Relaxed point defects in Be3BN3 (P63)

Each is one defect in a periodic cell, named by the atoms that it adds and removes. Nearby atoms may have rearranged, and its site needn't be the most stable one. Unless it was free, the lattice is the bulk crystal's, which may come from another functional.

One interstitial H atom (B16Be48HN48, charge +1), loosely relaxed in r2SCAN+rVV10:
113
Lattice="0 0 -9.5274 -4.891 -8.4714 0 -9.7819 0 0" pbc="T T T"
H -4.884 -7.818 -8.867
N -5.506 -7.051 -8.537
B -4.889 -5.7 -8.465
N -8.344 -5.571 -8.458
N -8.012 -2.69 -8.457
N -3.132 -2.713 -8.451
N -5.889 -1.356 -8.454
B -2.456 -1.431 -8.461
N -1.006 -1.344 -8.461
N -8.113 -0.175 -8.459
N -3.226 -0.194 -8.452
N -10.457 -6.931 -8.447
B -9.792 -5.645 -8.444
N -3.445 -5.616 -8.443
N -5.696 -4.501 -8.443
N -10.564 -4.419 -8.45
B -7.34 -1.404 -8.449
Be -11.227 -8.267 -7.807
Be -6.466 -8.293 -7.795
Be -8.868 -7.299 -7.821
Be -11.654 -5.616 -7.807
Be -8.87 -3.99 -7.839
Be -3.925 -4.048 -7.81
Be -11.321 -3.064 -7.813
Be -6.402 -3.033 -7.833
Be -9.232 -1.39 -7.817
Be -4.334 -1.395 -7.817
Be -13.573 -7.236 -7.744
Be -6.921 -5.393 -7.714
N -11.44 -8.283 -6.063
N -6.564 -8.273 -6.072
N -13.657 -7.115 -6.058
N -8.785 -7.118 -6.075
B -7.341 -7.053 -6.065
N -11.544 -5.767 -6.062
N -6.668 -5.761 -6.09
N -4.118 -4.053 -6.072
N -9.01 -4.044 -6.076
N -11.234 -2.883 -6.072
N -6.338 -2.893 -6.083
B -9.785 -2.818 -6.06
B -4.888 -2.824 -6.064
N -9.111 -1.533 -6.077
N -4.212 -1.541 -6.07
B -12.203 -7.055 -6.026
Be -10.322 -7.087 -5.433
Be -5.438 -7.092 -5.446
Be -8.274 -5.406 -5.435
Be -3.353 -5.397 -5.429
Be -10.744 -4.439 -5.434
Be -5.846 -4.442 -5.434
Be -7.891 -2.852 -5.446
Be -3.002 -2.849 -5.439
Be -5.803 -1.176 -5.435
Be -0.924 -1.175 -5.444
Be -8.296 -0.221 -5.443
Be -3.416 -0.211 -5.438
N -10.458 -6.935 -3.688
N -5.563 -6.932 -3.707
B -9.785 -5.649 -3.678
N -8.337 -5.587 -3.696
B -4.89 -5.645 -3.688
N -3.441 -5.582 -3.691
N -10.555 -4.421 -3.687
N -5.666 -4.422 -3.69
N -8.011 -2.702 -3.694
N -3.124 -2.7 -3.685
B -7.336 -1.419 -3.685
N -5.887 -1.356 -3.691
B -2.449 -1.417 -3.684
N -1 -1.35 -3.7
N -8.107 -0.193 -3.701
N -3.225 -0.19 -3.696
Be -11.259 -8.267 -3.069
Be -6.383 -8.262 -3.094
Be -13.736 -7.297 -3.102
Be -8.87 -7.305 -3.068
Be -11.67 -5.616 -3.065
Be -6.788 -5.617 -3.083
Be -8.819 -4.023 -3.066
Be -3.928 -4.025 -3.06
Be -11.31 -3.062 -3.064
Be -6.418 -3.063 -3.061
Be -9.229 -1.388 -3.074
Be -4.336 -1.395 -3.063
N -11.459 -8.288 -1.309
N -6.569 -8.281 -1.343
N -13.671 -7.122 -1.346
B -12.224 -7.056 -1.32
N -8.803 -7.125 -1.304
B -7.366 -7.07 -1.31
N -11.552 -5.773 -1.306
N -6.665 -5.787 -1.334
N -9.01 -4.051 -1.306
N -4.125 -4.06 -1.296
N -11.234 -2.884 -1.311
N -6.343 -2.896 -1.299
B -9.783 -2.825 -1.305
B -4.895 -2.831 -1.294
N -9.112 -1.538 -1.317
N -4.217 -1.547 -1.307
Be -5.469 -7.028 -0.911
Be -10.35 -7.084 -0.677
Be -8.262 -5.409 -0.688
Be -3.357 -5.409 -0.691
Be -5.868 -4.459 -0.688
Be -10.745 -4.444 -0.687
Be -7.897 -2.851 -0.685
Be -3.005 -2.857 -0.683
Be -5.811 -1.179 -0.687
Be -0.939 -1.183 -0.71
Be -8.271 -0.225 -0.732
Be -3.429 -0.217 -0.683

One interstitial H atom (B16Be48HN48, charge -1), loosely relaxed in r2SCAN+rVV10:
113
Lattice="0 0 -9.5274 -4.891 -8.4714 0 -9.7819 0 0" pbc="T T T"
B -4.889 -5.649 -8.724
N -10.448 -6.935 -8.451
N -8.323 -5.589 -8.451
N -10.545 -4.42 -8.455
N -8.017 -2.69 -8.455
N -0.999 -1.359 -8.457
N -5.888 -1.342 -8.453
N -3.224 -0.193 -8.452
N -5.584 -6.974 -8.427
B -9.773 -5.65 -8.445
N -3.395 -5.581 -8.426
N -5.687 -4.385 -8.427
N -3.127 -2.703 -8.449
B -7.337 -1.405 -8.445
B -2.45 -1.418 -8.446
N -8.11 -0.178 -8.45
Be -11.267 -8.254 -7.833
Be -6.363 -8.268 -7.815
Be -8.853 -7.295 -7.832
Be -13.772 -7.231 -7.823
Be -11.667 -5.613 -7.814
Be -6.71 -5.638 -7.825
Be -3.972 -4.076 -7.824
Be -8.806 -4.03 -7.835
Be -11.317 -3.069 -7.834
Be -6.425 -3.067 -7.814
Be -9.225 -1.375 -7.835
Be -4.335 -1.396 -7.833
N -11.452 -8.283 -6.074
N -6.569 -8.293 -6.057
N -13.673 -7.115 -6.057
B -12.226 -7.056 -6.059
N -8.784 -7.124 -6.076
B -7.334 -7.062 -6.059
N -11.541 -5.777 -6.059
N -6.656 -5.782 -6.058
N -9.005 -4.047 -6.074
N -4.125 -4.05 -6.055
N -11.231 -2.89 -6.076
N -6.344 -2.877 -6.06
B -9.782 -2.824 -6.071
B -4.894 -2.825 -6.059
N -9.109 -1.538 -6.076
N -4.217 -1.539 -6.075
Be -8.257 -5.414 -5.453
Be -3.005 -2.847 -5.453
Be -8.297 -0.211 -5.453
Be -10.338 -7.084 -5.447
Be -5.448 -7.08 -5.441
Be -3.369 -5.413 -5.441
Be -10.75 -4.445 -5.441
Be -5.851 -4.449 -5.442
Be -7.893 -2.854 -5.44
Be -5.811 -1.176 -5.446
Be -0.915 -1.172 -5.441
Be -3.409 -0.212 -5.448
N -10.459 -6.938 -3.693
N -5.562 -6.935 -3.689
B -9.791 -5.649 -3.687
N -8.345 -5.583 -3.707
B -4.89 -5.648 -3.668
N -3.441 -5.582 -3.691
N -10.563 -4.422 -3.69
N -5.667 -4.424 -3.69
N -8.008 -2.705 -3.69
N -3.111 -2.687 -3.705
B -7.329 -1.42 -3.687
B -2.441 -1.404 -3.687
N -5.881 -1.349 -3.695
N -0.991 -1.344 -3.691
N -8.105 -0.2 -3.705
N -3.22 -0.182 -3.693
Be -11.255 -8.267 -3.059
Be -6.368 -8.253 -3.052
Be -13.753 -7.321 -3.064
Be -8.87 -7.299 -3.058
Be -11.679 -5.624 -3.051
Be -6.798 -5.61 -3.066
Be -8.82 -4.029 -3.062
Be -3.906 -4.014 -3.066
Be -11.309 -3.058 -3.06
Be -6.411 -3.069 -3.051
Be -9.219 -1.388 -3.062
Be -4.331 -1.379 -3.059
N -13.66 -7.227 -1.358
N -6.758 -5.736 -1.358
N -4.038 -3.983 -1.357
N -11.43 -8.293 -1.31
N -6.566 -8.274 -1.313
B -12.23 -7.078 -1.308
N -8.803 -7.136 -1.311
B -7.349 -7.048 -1.308
N -11.559 -5.784 -1.314
N -9.017 -4.048 -1.312
N -11.226 -2.881 -1.314
N -6.33 -2.887 -1.316
B -9.783 -2.824 -1.298
B -4.876 -2.816 -1.308
N -9.105 -1.548 -1.314
N -4.221 -1.515 -1.31
Be -10.343 -7.089 -0.679
Be -8.281 -5.412 -0.693
Be -10.757 -4.452 -0.683
Be -7.884 -2.857 -0.682
Be -2.992 -2.828 -0.692
Be -5.804 -1.176 -0.679
Be -0.919 -1.163 -0.683
Be -8.288 -0.234 -0.693
Be -3.413 -0.203 -0.679
Be -5.422 -7.098 -0.63
Be -3.369 -5.383 -0.63
Be -5.874 -4.463 -0.634
H -4.886 -5.652 -0.42

One interstitial H atom (B16Be48HN48, atomic moments summing to 0.6 μB), loosely relaxed in r2SCAN+rVV10:
113
Lattice="0 0 -9.5274 -4.891 -8.4714 0 -9.7819 0 0" pbc="T T T"
H -5.904 -7.517 -9.154
B -4.91 -5.69 -8.714
N -8.315 -5.588 -8.452
N -3.434 -5.641 -8.451
N -8.014 -2.694 -8.454
N -5.89 -1.349 -8.454
N -8.117 -0.179 -8.462
N -10.438 -6.942 -8.448
B -9.769 -5.655 -8.437
N -10.548 -4.433 -8.45
N -5.684 -4.432 -8.443
N -3.13 -2.732 -8.445
B -2.455 -1.451 -8.448
B -7.339 -1.408 -8.449
N -1.004 -1.366 -8.429
N -3.216 -0.21 -8.426
N -5.643 -7.01 -8.29
Be -11.258 -8.262 -7.827
Be -13.744 -7.268 -7.807
Be -8.855 -7.307 -7.809
Be -11.673 -5.636 -7.834
Be -6.754 -5.615 -7.779
Be -3.978 -4.106 -7.828
Be -8.807 -4.028 -7.827
Be -11.319 -3.092 -7.812
Be -6.42 -3.072 -7.829
Be -9.221 -1.393 -7.829
Be -4.34 -1.407 -7.817
Be -6.418 -8.374 -7.646
N -11.451 -8.292 -6.074
N -13.674 -7.127 -6.065
B -12.223 -7.064 -6.06
N -8.785 -7.132 -6.059
N -11.545 -5.783 -6.07
N -9.003 -4.053 -6.072
N -4.122 -4.062 -6.07
N -11.229 -2.895 -6.062
N -6.338 -2.889 -6.07
B -9.78 -2.831 -6.066
B -4.889 -2.833 -6.063
N -9.11 -1.544 -6.071
N -4.209 -1.549 -6.065
N -6.583 -8.309 -5.984
B -7.341 -7.066 -6.017
N -6.656 -5.789 -6.04
Be -3.357 -5.41 -5.453
Be -8.288 -0.225 -5.459
Be -10.34 -7.09 -5.442
Be -5.437 -7.089 -5.428
Be -8.261 -5.408 -5.446
Be -10.748 -4.452 -5.442
Be -5.844 -4.449 -5.447
Be -7.887 -2.856 -5.443
Be -3.003 -2.855 -5.441
Be -5.803 -1.182 -5.446
Be -0.906 -1.196 -5.401
Be -3.414 -0.225 -5.415
N -10.449 -6.937 -3.691
N -5.543 -6.927 -3.681
B -9.781 -5.648 -3.685
N -8.337 -5.586 -3.701
B -4.876 -5.635 -3.69
N -3.427 -5.58 -3.706
N -10.549 -4.419 -3.689
N -5.657 -4.419 -3.697
N -7.998 -2.705 -3.689
N -3.108 -2.695 -3.685
B -7.318 -1.423 -3.691
N -5.869 -1.355 -3.693
B -2.437 -1.413 -3.662
N -0.985 -1.352 -3.668
N -8.091 -0.203 -3.713
N -3.212 -0.188 -3.661
Be -11.238 -8.272 -3.064
Be -6.352 -8.259 -3.065
Be -13.685 -7.295 -3.139
Be -8.859 -7.297 -3.053
Be -11.659 -5.606 -3.058
Be -6.797 -5.585 -3.102
Be -8.814 -4.023 -3.059
Be -3.906 -4.018 -3.063
Be -11.296 -3.061 -3.05
Be -6.401 -3.061 -3.051
Be -9.205 -1.386 -3.056
Be -4.324 -1.387 -3.047
N -13.609 -7.146 -1.411
N -6.691 -5.742 -1.386
N -11.422 -8.283 -1.31
N -6.493 -8.221 -1.299
N -8.778 -7.133 -1.291
B -12.178 -7.048 -1.34
B -7.344 -7.049 -1.299
N -11.521 -5.764 -1.316
N -9 -4.041 -1.305
N -4.084 -4.033 -1.329
N -11.218 -2.872 -1.299
N -6.323 -2.879 -1.309
B -9.77 -2.815 -1.29
B -4.878 -2.822 -1.296
N -9.095 -1.532 -1.307
N -4.2 -1.533 -1.294
Be -5.354 -6.8 -1.144
Be -10.328 -7.083 -0.668
Be -8.251 -5.387 -0.677
Be -10.741 -4.445 -0.673
Be -7.872 -2.851 -0.681
Be -2.988 -2.863 -0.676
Be -5.805 -1.178 -0.678
Be -0.901 -1.156 -0.672
Be -8.29 -0.198 -0.698
Be -3.4 -5.436 -0.647
Be -5.803 -4.476 -0.64
Be -3.437 -0.208 -0.646
